Relaxed structures from a DFT study of an O vacancy near the interface of amorphous Al2O3 on amorphous In3GaZn2O8

They can include metastable forms and reference structures, such as a clean host or a free molecule. Learned potentials proposed many of the starting structures, and made any amorphous part.

A periodic cell (Al52Ga10In30O157Zn20, charge +1, net moment 1 μB), relaxed in r2SCAN:
269
Lattice="11 0 0 0 11 0 0 0 26.1985" pbc="T T T"
O 7.516 9.451 0.236
O 0.352 10.131 0.188
In 8.279 3.492 0.319
In 2.519 3.77 0.569
O 5.564 7.112 0.585
Zn 6.883 0.203 0.816
Zn 3.554 0.395 0.752
Ga 5.721 5.225 1.027
O 9.243 5.179 0.95
In 3.493 7.448 1.056
In 9.372 9.144 1.098
O 5.956 3.179 1.151
O 1.345 7.775 1.174
O 3.842 5.21 1.395
In 0.083 6.083 1.396
Zn 0.026 2.549 1.552
O 9.176 2.261 1.722
O 3.257 9.71 1.67
O 3.279 2.094 1.888
Zn 1.328 9.75 1.932
O 1.042 4.043 2.262
O 5.804 0.11 2.44
O 9.364 7.516 2.421
O 0.838 0.871 2.496
O 8.781 10.574 2.55
Zn 8.438 5.722 2.636
O 6.51 5.604 2.743
In 5.288 2.133 2.795
O 3.977 7.284 3.118
Ga 10.296 0.209 3.373
Ga 2.301 1.606 3.419
Zn 4.106 5.209 3.385
Zn 8.839 2.774 3.531
In 4.307 9.542 3.459
O 0.506 6.557 3.587
O 0.14 9.509 3.566
O 7.132 1.992 3.916
O 9.419 4.549 3.982
Zn 2.268 7.161 4.093
Ga 10.128 7.776 4.124
In 7.25 10.715 4.138
O 3.524 0.446 4.219
O 4.655 3.541 4.244
O 6.123 8.949 4.205
In 0.634 4.492 4.296
In 6.405 6.916 4.516
O 9.997 1.494 4.61
O 2.65 5.373 4.819
O 1.75 2.627 4.855
O 2.841 8.793 4.997
O 8.51 7.182 5.053
Zn 1.091 9.587 5.272
In 6.319 2.921 5.596
O 6.821 5.034 5.652
O 8.679 10.165 5.729
O 6.23 0.505 5.898
O 10.843 8.159 5.897
Zn 4.222 0.529 6.007
In 8.941 5.075 6.012
In 3.194 3.89 6.099
O 0.081 4.87 6.285
O 5.238 7.046 6.324
In 9.15 1.052 6.489
Zn 1.145 1.626 6.456
O 4.573 2.371 6.681
O 8.162 2.999 6.683
In 3.711 8.243 6.812
O 1.299 10.685 6.8
In 8.847 8.422 6.943
Zn 0.388 6.6 7.023
Zn 5.892 5.524 7.298
O 4.226 10.155 7.509
O 10.638 1.858 7.59
O 9.361 6.467 7.64
O 2.122 2.878 7.658
In 6.418 10.686 7.799
O 1.863 7.784 7.863
O 4.23 4.746 8.059
Ga 0.921 9.504 8.13
O 7.156 8.799 8.239
O 8.169 0.738 8.379
In 3.937 2.598 8.678
O 10.205 9.146 8.737
In 7.973 2.91 8.788
O 6.915 4.812 8.877
In 0.42 3.012 9.083
O 5.363 0.965 9.213
Zn 8.705 5.706 9.281
O 9.589 3.984 9.649
In 3.814 10.547 9.63
Zn 2.303 7.616 9.845
O 1.831 9.729 9.756
In 5.003 5.234 10.01
O 2.795 1.352 10.185
In 8.977 0.145 10.293
O 1.829 3.878 10.31
In 6.756 8.412 10.3
Ga 10.252 8.155 10.37
O 4.554 8.778 10.359
O 10.634 1.427 10.468
O 8.637 7.244 10.487
O 4.695 3.27 10.596
O 7.826 2.039 10.732
O 0.623 6.998 10.655
Zn 1.094 0.247 10.815
O 3.277 6.302 10.938
Zn 5.959 1.746 10.98
O 7.233 10.31 10.989
O 6.116 6.518 11.177
Ga 2.996 2.827 11.362
O 10.131 9.625 11.539
In 9.309 2.996 11.796
In 1.456 5.362 11.813
Zn 7.966 6.328 12.159
In 4.479 7.533 12.177
O 10.875 4.091 12.387
O 1.933 0.378 12.545
O 7.957 4.488 12.569
O 5.288 1.189 12.699
Zn 6.211 10.503 12.699
O 2.845 3.906 12.793
O 6.118 8.596 12.79
O 9.927 1.412 13.276
Ga 9.925 8.995 13.285
O 8.672 7.624 13.437
Ga 0.718 1.251 13.676
O 0.6 8.36 13.737
In 2.276 9.666 13.771
O 3.371 7.854 13.859
Al 10.996 4.204 14.12
O 1.031 5.616 14.058
Ga 5.857 2.035 14.222
O 5.645 3.877 14.169
Al 7.508 4.191 14.245
Zn 3.784 4.337 14.355
O 7.659 2.408 14.521
O 0.944 2.808 14.649
In 7.134 8.485 14.616
O 6.549 10.536 14.677
O 9.38 9.89 14.836
O 9.456 4.514 14.935
Al 0.722 7.073 14.932
O 0.981 10.938 14.903
In 9.082 1.03 15.229
O 7.254 5.699 15.302
O 4.008 5.819 15.748
O 10.177 7.226 15.832
Al 3.61 7.716 15.804
O 3.009 9.468 15.776
O 5.216 1.551 15.943
Al 8.956 5.929 15.909
O 5.583 7.703 15.922
O 3.008 3.543 16.21
O 1.916 6.944 16.188
Al 6.17 0.069 16.301
Al 5.722 5.861 16.326
Al 9.746 8.934 16.329
Al 1.176 2.628 16.429
Al 1.739 10.531 16.456
Al 2.352 5.222 16.631
O 8.054 8.444 16.641
O 10.352 2.08 16.651
O 7.832 0.375 16.861
O 2.035 1.192 16.962
Al 4.503 2.86 16.956
O 0.649 4.296 17.006
O 0.214 9.67 17.077
O 5.684 4.197 17.165
Al 9.718 3.544 17.429
O 5.47 9.855 17.373
O 8.845 5.127 17.475
Al 6.497 8.272 17.493
O 7.973 2.871 17.846
O 3.829 7.781 17.839
O 6.577 6.403 17.936
Al 7.213 4.465 18.084
Al 4.054 9.434 18.337
O 2.53 10.269 18.269
Al 7.874 1.225 18.399
O 2.53 5.327 18.393
O 4.167 2.071 18.477
Al 2.497 1.181 18.772
Al 0.782 9.611 18.795
O 1.386 2.603 18.913
Al 2.696 6.979 18.93
Al 1.111 4.395 19.078
O 6.416 0.596 19.195
O 10.12 3.492 19.209
O 1.3 7.982 19.212
O 6.782 8.549 19.247
O 9.282 0.907 19.425
O 10.123 9.091 19.403
O 0.001 5.738 19.47
O 0.732 0.231 19.63
Al 10.841 1.879 19.606
Al 7.178 6.814 19.673
O 7.453 4.748 19.848
Al 5.024 1.548 19.973
Al 9.393 5.034 20.002
O 8.884 6.801 20.039
Al 10.626 7.424 19.953
O 4.491 9.384 20.134
Al 6.337 9.996 20.311
Al 9.438 10.382 20.329
O 3.322 0.889 20.424
O 3.43 6.79 20.519
O 5.873 2.844 20.945
O 1.829 4.351 20.89
O 5.907 6.409 20.861
O 7.92 10.221 21.106
O 0.371 1.942 21.343
Al 6.086 4.656 21.288
Al 4.799 7.783 21.273
O 5.516 0.365 21.423
Al 0.887 0.226 21.536
Al 3.734 10.468 21.513
Al 2.937 5.525 21.629
O 2.005 9.845 21.566
O 9.751 4.674 21.714
O 0.106 7.415 21.665
O 10.345 10.447 21.815
O 6.134 8.784 21.965
Al 1.375 3.126 22.08
O 4.345 4.583 22.183
Al 6.418 1.694 22.263
Al 1.661 8.173 22.404
Al 0.136 5.765 22.569
O 3.605 8.326 22.555
O 8.108 2.159 22.665
Al 7.53 9.518 22.674
O 7.138 4.793 22.797
O 1.92 6.351 22.798
Al 8.694 3.887 22.891
O 2.762 2.411 22.963
O 0.688 4.095 23.316
O 3.92 10.907 23.337
O 0.979 0.441 23.475
Al 4.122 3.409 23.492
O 8.955 8.857 23.504
Al 10.411 9.984 23.491
O 7.012 0.009 23.635
O 5.557 2.373 23.676
Al 2.614 0.903 23.902
O 0.715 8.808 23.882
O 10.094 5.929 23.997
O 4.997 6.431 24.034
Al 8.354 1.274 24.231
Al 6.529 5.717 24.21
Al 4.106 7.885 24.177
Al 5.356 10.762 24.37
O 9.255 3.462 24.537
Al 9.273 7.36 24.485
O 9.771 0.299 24.599
O 7.558 7.049 24.83
O 5.354 9.056 24.806
Al 10.938 4.114 24.896
O 3.983 3.404 25.268
O 2.79 8.044 25.326
Al 0.461 0.726 25.359
O 6.543 4.548 25.544
O 2.283 0.797 25.586
Al 5.651 2.592 25.589
Al 1.002 8.449 25.642
O 7.415 1.752 25.658
O 5.144 0.755 25.829
O 0.337 2.48 25.8
Al 6.531 8.162 25.796
O 10.236 7.828 25.881
O 1.022 5.054 25.962

A periodic cell (Al52Ga10In30O157Zn20, charge +2), relaxed in HSE06:
269
Lattice="11 0 0 0 11 0 0 0 26.1985" pbc="T T T"
O 7.494 9.435 0.249
O 0.333 10.123 0.19
In 8.3 3.485 0.297
In 2.539 3.781 0.58
O 5.56 7.119 0.587
Zn 3.541 0.396 0.737
Zn 6.832 0.177 0.801
Ga 5.728 5.24 1.024
O 9.243 5.159 0.987
In 3.493 7.452 1.039
In 9.341 9.127 1.098
O 5.961 3.186 1.151
O 1.342 7.757 1.16
O 3.853 5.212 1.397
In 0.069 6.083 1.369
Zn 0.033 2.539 1.53
O 9.18 2.265 1.718
O 3.248 9.715 1.677
O 3.288 2.086 1.902
Zn 1.315 9.738 1.915
O 1.053 4.023 2.267
O 9.36 7.517 2.428
O 5.798 0.114 2.466
O 0.833 0.867 2.508
Zn 8.43 5.717 2.65
O 8.777 10.538 2.584
In 5.306 2.139 2.777
O 6.491 5.639 2.767
O 3.958 7.295 3.096
Ga 10.296 0.196 3.366
Ga 2.302 1.592 3.417
Zn 4.122 5.205 3.379
In 4.292 9.537 3.45
Zn 8.843 2.747 3.527
O 0.499 6.547 3.575
O 0.146 9.504 3.571
O 7.125 1.984 3.929
O 9.407 4.529 3.995
Zn 2.267 7.139 4.068
Ga 10.134 7.775 4.115
O 3.481 0.409 4.249
O 4.663 3.52 4.239
O 6.091 8.959 4.231
In 7.241 10.709 4.152
In 0.628 4.494 4.275
In 6.421 6.938 4.538
O 9.978 1.453 4.623
O 1.741 2.618 4.848
O 2.667 5.354 4.822
O 2.836 8.764 4.998
O 8.508 7.194 5.056
Zn 1.1 9.58 5.274
In 6.323 2.933 5.583
O 6.822 5.039 5.659
O 8.633 10.171 5.789
O 6.234 0.508 5.914
O 10.834 8.162 5.893
Zn 4.249 0.537 6.002
In 8.942 5.074 6.001
In 3.178 3.84 6.059
O 0.077 4.889 6.249
O 5.254 7.056 6.347
In 9.143 1.057 6.503
Zn 1.125 1.629 6.459
O 4.59 2.395 6.683
O 8.139 2.994 6.691
In 3.731 8.255 6.782
O 1.268 10.684 6.805
Zn 0.379 6.608 6.997
In 8.854 8.418 6.954
Zn 5.885 5.499 7.301
O 4.24 10.139 7.506
O 10.616 1.927 7.568
O 9.341 6.455 7.621
O 2.138 2.866 7.653
O 1.909 7.786 7.842
In 6.445 10.697 7.801
O 4.243 4.755 8.101
Ga 0.942 9.486 8.125
O 7.176 8.827 8.265
O 8.182 0.753 8.401
In 3.943 2.617 8.674
O 10.245 9.084 8.72
In 8.015 2.92 8.789
O 6.925 4.792 8.884
In 0.422 2.989 9.104
O 5.359 0.963 9.192
Zn 8.706 5.706 9.279
In 3.822 10.556 9.609
O 9.608 3.986 9.65
O 1.858 9.722 9.739
Zn 2.28 7.596 9.834
In 5.017 5.224 10.03
O 2.817 1.349 10.191
In 8.974 0.177 10.33
O 1.831 3.874 10.297
In 6.771 8.44 10.32
O 10.655 1.389 10.435
Ga 10.248 8.149 10.376
O 4.589 8.828 10.369
O 8.633 7.246 10.485
O 4.701 3.266 10.581
O 0.615 6.983 10.65
O 7.84 2.066 10.731
Zn 1.114 0.226 10.831
O 3.286 6.32 10.93
Zn 5.97 1.738 10.972
O 7.245 10.332 10.997
O 6.103 6.546 11.141
Ga 3.004 2.837 11.349
O 10.117 9.617 11.533
In 9.283 3.018 11.837
In 1.455 5.353 11.807
Zn 7.956 6.356 12.174
In 4.478 7.565 12.157
O 10.893 4.053 12.375
O 1.919 0.356 12.564
O 7.945 4.511 12.569
O 5.317 1.192 12.696
Zn 6.219 10.498 12.722
O 2.862 3.919 12.771
O 6.133 8.587 12.78
O 9.932 1.423 13.276
Ga 9.919 9.009 13.295
O 8.656 7.656 13.441
Ga 0.718 1.256 13.691
O 0.591 8.371 13.736
O 3.388 7.894 13.835
In 2.258 9.668 13.806
O 1.004 5.638 13.998
Al 0.001 4.207 14.11
Ga 5.867 2.038 14.226
O 5.65 3.875 14.164
Al 7.504 4.199 14.247
Zn 3.787 4.324 14.364
O 7.669 2.414 14.497
O 0.956 2.819 14.646
In 7.118 8.48 14.629
O 6.545 10.521 14.689
O 9.393 9.915 14.839
O 9.456 4.531 14.9
Al 0.71 7.07 14.917
O 0.988 10.953 14.921
In 9.079 1.045 15.235
O 7.256 5.702 15.3
O 4.015 5.824 15.749
O 10.168 7.23 15.818
Al 3.606 7.711 15.81
O 2.994 9.459 15.787
O 5.226 1.553 15.938
Al 8.96 5.922 15.9
O 5.584 7.702 15.926
O 3.024 3.547 16.204
O 1.915 6.921 16.155
Al 6.172 0.069 16.308
Al 5.726 5.862 16.332
Al 9.745 8.94 16.323
Al 1.171 2.633 16.431
Al 1.736 10.535 16.475
O 10.345 2.099 16.633
Al 2.361 5.218 16.642
O 8.051 8.461 16.633
O 7.829 0.397 16.857
O 2.03 1.201 16.969
Al 4.513 2.861 16.958
O 0.664 4.298 17.003
O 0.211 9.668 17.08
O 5.694 4.198 17.164
O 5.47 9.852 17.374
Al 9.714 3.537 17.451
O 8.85 5.117 17.459
Al 6.501 8.272 17.497
O 3.815 7.782 17.834
O 7.976 2.874 17.862
O 6.586 6.404 17.933
Al 7.22 4.471 18.084
Al 4.049 9.434 18.332
O 2.527 10.275 18.268
Al 7.874 1.228 18.405
O 2.528 5.333 18.398
O 4.171 2.073 18.475
Al 2.5 1.187 18.773
Al 0.777 9.609 18.797
O 1.383 2.603 18.918
Al 2.694 6.981 18.936
Al 1.113 4.396 19.084
O 6.417 0.598 19.195
O 10.124 3.493 19.219
O 1.299 7.982 19.213
O 6.774 8.541 19.249
O 9.287 0.907 19.419
O 10.126 9.088 19.405
O 0.001 5.734 19.479
O 0.73 0.228 19.634
Al 10.845 1.877 19.615
Al 7.18 6.809 19.676
O 7.453 4.758 19.848
Al 5.027 1.548 19.97
Al 9.395 5.037 20.014
O 8.887 6.799 20.035
Al 10.628 7.422 19.955
O 4.488 9.39 20.13
Al 6.334 9.996 20.309
Al 9.441 10.382 20.323
O 3.329 0.89 20.417
O 3.437 6.789 20.518
O 5.867 2.854 20.946
O 1.839 4.352 20.89
O 5.91 6.411 20.869
O 7.921 10.219 21.095
O 0.381 1.938 21.347
Al 6.083 4.662 21.296
Al 4.8 7.789 21.265
O 5.52 0.376 21.423
Al 0.884 0.221 21.533
Al 3.735 10.473 21.505
Al 2.94 5.529 21.632
O 2.008 9.849 21.574
O 9.744 4.675 21.725
O 0.112 7.416 21.663
O 10.341 10.447 21.811
O 6.128 8.796 21.955
Al 1.38 3.129 22.075
O 4.343 4.588 22.202
Al 6.41 1.713 22.258
Al 1.66 8.173 22.401
O 3.604 8.32 22.55
Al 0.139 5.77 22.568
O 8.097 2.163 22.687
Al 7.53 9.518 22.659
O 7.133 4.79 22.806
O 1.921 6.355 22.795
Al 8.692 3.89 22.903
O 2.756 2.411 22.973
O 0.694 4.1 23.308
O 3.915 10.912 23.327
O 0.967 0.433 23.475
Al 4.117 3.404 23.5
O 8.948 8.859 23.495
Al 10.406 9.979 23.481
O 7.009 10.994 23.637
O 5.549 2.365 23.683
Al 2.602 0.895 23.892
O 0.704 8.804 23.882
O 10.111 5.949 23.995
O 5.004 6.446 24.061
Al 8.327 1.237 24.225
Al 6.529 5.718 24.215
Al 4.099 7.89 24.172
Al 5.349 10.768 24.354
O 9.264 3.498 24.547
Al 9.275 7.367 24.474
O 9.759 0.29 24.59
O 7.562 7.051 24.826
O 5.342 9.065 24.804
Al 10.956 4.093 24.887
Al 0.451 0.711 25.341
O 3.986 3.398 25.278
O 2.785 8.048 25.327
O 2.272 0.777 25.573
Al 5.658 2.594 25.588
O 6.551 4.559 25.559
Al 0.99 8.45 25.637
O 7.413 1.756 25.652
O 5.147 0.748 25.829
O 0.329 2.458 25.786
Al 6.518 8.155 25.774
O 10.221 7.83 25.887
O 1.021 5.02 25.977

A periodic cell (Al52Ga10In30O157Zn20, charge +2), relaxed in HSE06:
269
Lattice="11 0 0 0 11 0 0 0 26.1985" pbc="T T T"
O 7.494 9.445 0.242
O 0.321 10.114 0.19
In 8.293 3.493 0.3
In 2.537 3.78 0.591
O 5.556 7.124 0.59
Zn 3.538 0.386 0.732
Zn 6.837 0.185 0.807
Ga 5.723 5.244 1.03
O 9.22 5.169 0.996
In 3.484 7.451 1.041
In 9.336 9.122 1.095
O 5.953 3.186 1.153
O 1.329 7.748 1.157
O 3.848 5.213 1.398
In 0.054 6.073 1.361
Zn 0.028 2.518 1.532
O 9.172 2.263 1.709
O 3.238 9.709 1.678
O 3.281 2.074 1.898
Zn 1.306 9.728 1.921
O 1.039 4.014 2.259
O 9.337 7.522 2.431
O 5.793 0.107 2.466
O 0.824 0.849 2.503
O 8.769 10.534 2.582
Zn 8.413 5.718 2.666
In 5.299 2.134 2.78
O 6.47 5.636 2.781
O 3.943 7.294 3.095
Ga 10.288 0.181 3.372
Ga 2.295 1.572 3.413
Zn 4.124 5.206 3.382
Zn 8.829 2.737 3.521
In 4.28 9.524 3.455
O 0.476 6.533 3.564
O 0.14 9.494 3.584
O 7.111 1.983 3.929
O 9.388 4.517 3.996
Zn 2.242 7.13 4.051
Ga 10.118 7.764 4.115
O 3.478 0.397 4.247
O 4.654 3.513 4.246
In 7.23 10.699 4.151
In 0.609 4.48 4.271
O 6.073 8.949 4.256
O 9.963 1.445 4.617
In 6.407 6.921 4.567
O 1.725 2.599 4.833
O 2.649 5.348 4.803
O 2.809 8.747 4.993
O 8.493 7.173 5.06
Zn 1.081 9.568 5.301
In 6.31 2.903 5.605
O 6.806 5.014 5.691
O 8.623 10.159 5.787
O 6.233 0.517 5.911
O 10.815 8.144 5.893
Zn 4.243 0.522 6.004
In 3.173 3.826 6.027
In 8.922 5.05 6.01
O 0.051 4.881 6.241
O 5.22 7 6.353
In 9.141 1.046 6.501
Zn 1.142 1.62 6.475
O 4.557 2.376 6.697
O 8.133 2.971 6.71
In 3.706 8.213 6.766
O 1.287 10.663 6.838
Zn 0.358 6.593 7.003
In 8.851 8.4 6.952
Zn 5.862 5.459 7.343
O 4.255 10.092 7.462
O 10.624 1.875 7.576
O 2.088 2.954 7.61
O 9.323 6.436 7.634
O 1.887 7.773 7.847
In 6.456 10.684 7.79
O 4.237 4.73 8.16
O 7.173 8.802 8.238
Ga 0.94 9.48 8.171
O 8.193 0.726 8.404
In 3.873 2.613 8.687
O 10.237 9.068 8.743
In 7.99 2.878 8.813
O 6.908 4.738 8.925
In 0.404 2.993 9.082
O 5.395 0.927 9.181
Zn 8.685 5.677 9.29
In 3.828 10.509 9.53
O 9.59 3.962 9.662
Zn 2.248 7.542 9.825
O 1.838 9.664 9.811
O 2.768 1.258 9.895
In 4.99 5.107 10.109
In 8.976 0.144 10.327
In 6.781 8.397 10.28
O 10.607 1.39 10.438
O 1.798 3.76 10.357
Ga 10.259 8.129 10.401
O 4.626 8.818 10.351
O 8.638 7.227 10.496
Zn 1.163 0.331 10.742
O 4.585 3.151 10.651
O 0.598 6.926 10.667
O 7.82 2.034 10.764
O 3.282 6.299 10.902
Zn 5.933 1.706 10.964
O 7.294 10.255 11.017
O 6.115 6.492 11.127
Ga 2.861 2.66 11.483
O 10.162 9.599 11.559
In 9.293 2.995 11.831
In 1.47 5.302 11.819
In 4.506 7.522 12.096
Zn 7.972 6.356 12.188
O 2.026 1.157 12.329
O 10.897 4.014 12.432
O 7.981 4.516 12.605
O 5.346 1.144 12.717
Zn 6.269 10.463 12.718
O 2.914 4.015 12.758
O 6.125 8.546 12.793
O 9.982 1.433 13.322
Ga 9.937 9.024 13.313
O 8.682 7.664 13.469
Ga 0.794 1.442 13.643
O 3.443 7.796 13.813
O 0.609 8.375 13.791
In 2.359 9.503 13.834
O 0.962 5.66 14.017
Ga 5.88 2.036 14.219
O 5.666 3.874 14.203
Al 10.975 4.236 14.158
Al 7.521 4.199 14.275
Zn 3.799 4.354 14.359
O 7.682 2.411 14.504
In 7.101 8.433 14.63
O 1.312 0 14.677
O 0.945 2.891 14.745
O 6.579 10.479 14.695
O 9.482 9.959 14.857
O 9.442 4.527 14.982
Al 0.703 7.062 14.965
In 9.108 1.074 15.246
O 7.262 5.716 15.322
O 4.033 5.808 15.791
O 3.051 9.397 15.801
O 5.249 1.54 15.935
O 10.178 7.242 15.87
Al 3.646 7.665 15.89
Al 8.953 5.949 15.952
O 5.592 7.685 15.956
O 3.031 3.547 16.248
O 1.937 6.914 16.174
Al 6.203 0.058 16.301
Al 9.76 8.964 16.327
Al 5.744 5.846 16.363
Al 1.817 10.543 16.398
Al 1.191 2.662 16.52
O 8.066 8.464 16.625
O 10.365 2.094 16.689
Al 2.375 5.211 16.667
O 7.854 0.401 16.857
O 2.045 1.184 16.924
Al 4.533 2.851 16.955
O 0.655 4.34 17.037
O 0.274 9.718 16.989
O 5.713 4.188 17.19
Al 9.728 3.564 17.449
O 5.497 9.848 17.375
O 8.855 5.142 17.511
Al 6.526 8.273 17.507
O 7.997 2.886 17.871
O 3.839 7.773 17.859
O 6.597 6.405 17.953
Al 7.23 4.471 18.116
O 2.57 10.278 18.234
Al 4.081 9.431 18.34
Al 7.89 1.236 18.401
O 2.539 5.337 18.419
O 4.182 2.051 18.462
Al 0.805 9.63 18.73
Al 2.513 1.167 18.75
O 1.395 2.606 18.83
Al 2.696 6.986 18.95
Al 1.104 4.407 19.078
O 6.435 0.606 19.194
O 10.156 3.51 19.221
O 1.307 8.006 19.177
O 6.789 8.549 19.255
O 10.134 9.109 19.319
O 9.307 0.908 19.409
O 0.013 5.759 19.48
O 0.77 0.237 19.582
Al 10.862 1.878 19.572
Al 7.187 6.817 19.694
O 7.464 4.77 19.871
Al 10.639 7.449 19.933
Al 5.036 1.553 19.966
Al 9.407 5.059 20.007
O 8.897 6.824 20.037
O 4.502 9.395 20.134
Al 6.346 10.005 20.311
Al 9.448 10.373 20.293
O 3.332 0.898 20.411
O 3.429 6.801 20.532
O 5.869 2.864 20.943
O 1.842 4.339 20.876
O 5.909 6.419 20.877
O 7.938 10.221 21.089
O 0.41 1.933 21.299
Al 6.084 4.669 21.309
Al 4.801 7.794 21.281
O 5.53 0.387 21.416
Al 0.908 0.218 21.493
Al 3.749 10.488 21.498
Al 2.933 5.524 21.629
O 0.124 7.442 21.64
O 2.03 9.85 21.558
O 9.751 4.682 21.711
O 10.372 10.428 21.764
O 6.133 8.809 21.957
Al 1.378 3.126 22.068
O 4.338 4.591 22.204
Al 6.415 1.726 22.261
Al 1.668 8.176 22.394
Al 0.125 5.783 22.557
O 3.603 8.316 22.561
O 8.101 2.183 22.686
Al 7.536 9.533 22.658
O 7.136 4.802 22.815
O 1.905 6.348 22.787
Al 8.704 3.917 22.909
O 2.751 2.414 22.975
O 0.678 4.094 23.298
O 3.924 10.919 23.316
O 0.966 0.433 23.446
Al 10.422 9.991 23.448
Al 4.111 3.407 23.505
O 8.957 8.877 23.481
O 7.01 0.01 23.63
O 5.547 2.375 23.683
Al 2.599 0.888 23.878
O 0.71 8.81 23.875
O 10.068 5.964 23.953
O 4.999 6.446 24.064
Al 8.335 1.257 24.223
Al 6.529 5.728 24.223
Al 4.097 7.891 24.183
Al 5.352 10.774 24.353
Al 9.265 7.384 24.461
O 9.766 0.295 24.566
O 9.271 3.49 24.552
O 7.553 7.072 24.821
O 5.335 9.072 24.808
Al 10.975 4.039 24.889
Al 0.452 0.688 25.335
O 3.979 3.396 25.283
O 2.777 8.041 25.33
O 2.271 0.739 25.557
O 7.412 1.762 25.649
Al 5.652 2.594 25.592
O 6.55 4.569 25.566
Al 0.981 8.446 25.633
O 5.146 0.751 25.829
O 0.341 2.432 25.785
Al 6.511 8.166 25.781
O 10.215 7.824 25.878
O 1.008 5.003 25.97
